Relaxed structures from a DFT study of these cases:
- pyridine adsorbed on wurtzite CoO(0001) with 5.7 bridging OH per nm² (a model of cobalt's native oxide)
- the reaction pyridine → C5H4N* + H* (by C-H scission) on wurtzite CoO(0001) with 5.7 bridging OH per nm² (a model of cobalt's native oxide)

They can include metastable forms and reference structures, such as a clean host or a free molecule. Learned potentials proposed many of the starting structures, and made any amorphous part.

A slab (Co48H16O56), relaxed in r2SCAN+rVV10 with the first 40 atoms held:
120
Lattice="12.7368 0 0 -6.3684 11.0304 0 0 0 27.5" pbc="T T F"
H 1.754 0.906 6
H 8.122 0.905 6.001
H 0.161 3.662 6
H 6.529 3.664 6.001
H -1.429 6.42 6.001
H 4.937 6.42 6
H -3.023 9.176 6.001
H 3.343 9.177 6.001
O 1.616 0.841 6.953
O 7.983 0.842 6.953
O 4.662 0.851 7.036
O 11.029 0.853 7.035
O 0.023 3.599 6.952
O 3.07 3.609 7.035
O 6.391 3.6 6.953
O 9.437 3.61 7.036
O -1.568 6.356 6.953
O 1.477 6.366 7.035
O 4.799 6.357 6.953
O 7.845 6.368 7.035
O -3.161 9.113 6.953
O -0.115 9.124 7.035
O 3.206 9.114 6.953
O 6.253 9.125 7.036
Co -0.131 1.685 7.573
Co 6.237 1.686 7.574
Co -1.722 4.443 7.574
Co 4.645 4.444 7.574
Co -3.314 7.199 7.574
Co 3.053 7.201 7.574
Co -4.906 9.958 7.574
Co 1.461 9.959 7.574
Co 3.227 1.888 7.74
Co 9.595 1.89 7.74
Co 1.635 4.645 7.739
Co 8.002 4.647 7.74
Co 0.044 7.403 7.741
Co 6.411 7.405 7.739
Co -1.549 10.16 7.74
Co 4.818 10.162 7.739
O 6.37 1.763 9.525
O -0.1 1.899 9.52
O -1.694 4.647 9.519
O 4.75 4.563 9.521
O 3.149 7.334 9.529
O -3.264 7.396 9.517
O 1.584 10.051 9.522
O -4.855 10.192 9.502
O 3.234 1.802 9.702
O 9.511 1.897 9.721
O 1.641 4.543 9.693
O 7.947 4.655 9.699
O 0.039 7.273 9.677
O 6.34 7.39 9.7
O -1.588 10.087 9.676
O 4.77 10.174 9.689
Co 1.511 1.002 10.143
Co 6.345 3.623 10.126
Co -0.086 3.752 10.144
Co -3.277 9.244 10.138
Co 7.938 0.839 10.228
Co 4.724 6.4 10.197
Co -1.669 6.487 10.187
Co 3.167 9.151 10.194
Co 0.003 9.13 10.287
Co 6.377 9.245 10.326
Co 4.824 0.881 10.385
Co 11.111 0.995 10.352
Co 3.233 3.642 10.387
Co 9.527 3.753 10.408
Co 1.63 6.388 10.385
Co 7.944 6.502 10.384
O 6.421 3.428 12.031
O -3.388 9.344 12.046
O 1.402 1.092 12.06
O -0.163 3.872 12.057
O 4.732 6.249 12.107
O -1.709 6.633 12.095
O 3.393 9.107 12.141
O 8.075 0.597 12.152
O -0.02 9.082 12.218
O 1.728 6.296 12.337
O 6.357 9.29 12.326
O 4.882 0.792 12.376
O 11.071 1.16 12.448
O 3.303 3.538 12.381
O 9.501 3.843 12.409
O 7.896 6.572 12.376
Co 4.754 10.335 12.518
Co 6.551 1.677 12.841
Co 4.953 4.473 12.836
Co -3.223 7.573 12.844
Co 1.695 9.814 12.79
Co 3.16 1.647 12.861
Co 9.335 1.95 12.934
Co -0.013 2.129 12.878
Co 1.589 4.438 12.859
Co 7.766 4.662 12.864
Co -1.619 4.869 12.873
Co 6.176 7.398 12.87
Co -1.65 9.92 12.859
Co -4.824 10.345 12.854
Co 0.06 7.219 13.021
Co 3.304 7.287 13.072
O 1.705 8.296 14.108
O 2.53 0.348 14.23
O 6.33 4.778 14.24
O -2.283 8.645 14.246
O 7.877 2.07 14.252
O 0.972 3.158 14.254
O -0.637 5.845 14.297
O 4.873 7.544 14.345
H 1.559 2.675 14.845
H 7.711 2.837 14.813
H 6.191 5.545 14.809
H -3.262 10.883 14.823
H -0.074 5.324 14.88
H -1.711 8.179 14.865
H 4.903 8.31 14.927
H 1.732 8.388 15.063

A slab (C5Co48H21NO56), relaxed in r2SCAN+rVV10 with the first 40 atoms held:
131
Lattice="12.7368 0 0 -6.3684 11.0304 0 0 0 27.5" pbc="T T F"
H 1.754 0.906 6.001
H 8.122 0.905 6.001
H 0.161 3.662 6
H 6.529 3.664 6.001
H -1.429 6.42 6.001
H 4.937 6.42 6.001
H -3.023 9.176 6.001
H 3.343 9.178 6.001
O 1.616 0.842 6.953
O 7.983 0.842 6.953
O 4.662 0.851 7.036
O 11.029 0.853 7.035
O 0.023 3.598 6.952
O 3.07 3.609 7.035
O 6.391 3.6 6.953
O 9.437 3.61 7.036
O -1.568 6.356 6.953
O 1.477 6.366 7.036
O 4.799 6.357 6.953
O 7.845 6.368 7.035
O -3.161 9.113 6.953
O -0.115 9.124 7.035
O 3.206 9.114 6.953
O 6.253 9.126 7.036
Co -0.131 1.685 7.573
Co 6.238 1.686 7.574
Co -1.722 4.443 7.574
Co 4.645 4.444 7.574
Co -3.314 7.199 7.574
Co 3.053 7.201 7.574
Co -4.906 9.958 7.574
Co 1.46 9.959 7.574
Co 3.228 1.888 7.74
Co 9.595 1.89 7.74
Co 1.635 4.645 7.739
Co 8.002 4.647 7.74
Co 0.044 7.403 7.741
Co 6.411 7.405 7.74
Co -1.55 10.16 7.74
Co 4.818 10.162 7.739
O 6.333 1.769 9.518
O -0.079 1.922 9.517
O 4.756 4.526 9.515
O -1.639 4.615 9.531
O 3.174 7.29 9.507
O -3.247 7.394 9.521
O 1.551 10.072 9.517
O -4.867 10.197 9.524
O 3.206 1.771 9.715
O 9.481 1.929 9.675
O 1.661 4.559 9.705
O 7.939 4.677 9.693
O 0.027 7.308 9.703
O 6.358 7.423 9.701
O -1.552 10.066 9.7
O 4.761 10.148 9.676
Co 6.363 3.615 10.13
Co 4.771 6.371 10.129
Co 3.149 9.144 10.099
Co -3.273 9.248 10.125
Co 7.931 0.876 10.201
Co 1.481 0.995 10.212
Co -0.047 3.745 10.228
Co -1.667 6.452 10.187
Co 11.081 0.996 10.256
Co 4.814 0.871 10.393
Co 3.235 3.614 10.378
Co 9.53 3.767 10.395
Co 1.634 6.407 10.36
Co 7.95 6.516 10.392
Co 0.038 9.149 10.379
Co 6.351 9.271 10.38
O 6.448 3.418 12.034
O 4.851 6.168 12.04
O 3.228 8.958 12.001
O -3.368 9.348 12.043
O 8.052 0.703 12.1
O -1.761 6.48 12.108
O 10.983 0.951 12.198
O 1.35 1.168 12.162
O 0.05 3.866 12.164
O 9.481 3.852 12.341
O 1.705 6.387 12.349
O 4.894 0.782 12.395
O 3.331 3.498 12.379
O 7.892 6.588 12.388
O 0.109 9.065 12.374
O 6.308 9.334 12.375
Co -0.264 2.043 12.746
Co 4.996 4.42 12.848
Co 7.797 4.659 12.842
Co 3.392 7.231 12.783
Co -3.208 7.56 12.825
Co -1.616 9.906 12.849
Co 1.777 9.97 12.847
Co 4.576 10.156 12.822
Co -4.835 10.351 12.828
Co 3.164 1.614 12.888
Co 6.566 1.69 12.886
Co 1.721 4.514 12.871
Co -0.047 7.167 12.861
Co 6.183 7.422 12.853
Co 9.442 1.935 13.022
Co -1.591 4.732 13.055
O -1.552 2.821 14.104
O 2.565 0.271 14.234
O 4.742 7.545 14.242
O -2.237 8.608 14.224
O 7.901 2.041 14.312
O 6.365 4.753 14.259
O -0.601 5.975 14.341
O 3.18 10.213 14.261
H 4.59 8.36 14.738
H -3.191 10.748 14.735
H 6.236 5.539 14.801
H -1.638 8.097 14.782
H 1.191 2.406 14.904
H 7.73 2.816 14.859
N 2.058 4.289 14.862
H 0.074 5.601 14.914
H 3.064 10.961 14.859
H 3.025 6.12 15.018
H -1.481 2.786 15.061
C 1.861 3.084 15.426
C 2.874 5.154 15.494
C 2.478 2.699 16.604
C 3.521 4.845 16.676
H 2.3 1.703 16.989
H 4.174 5.58 17.128
C 3.328 3.591 17.242
H 3.834 3.314 18.158
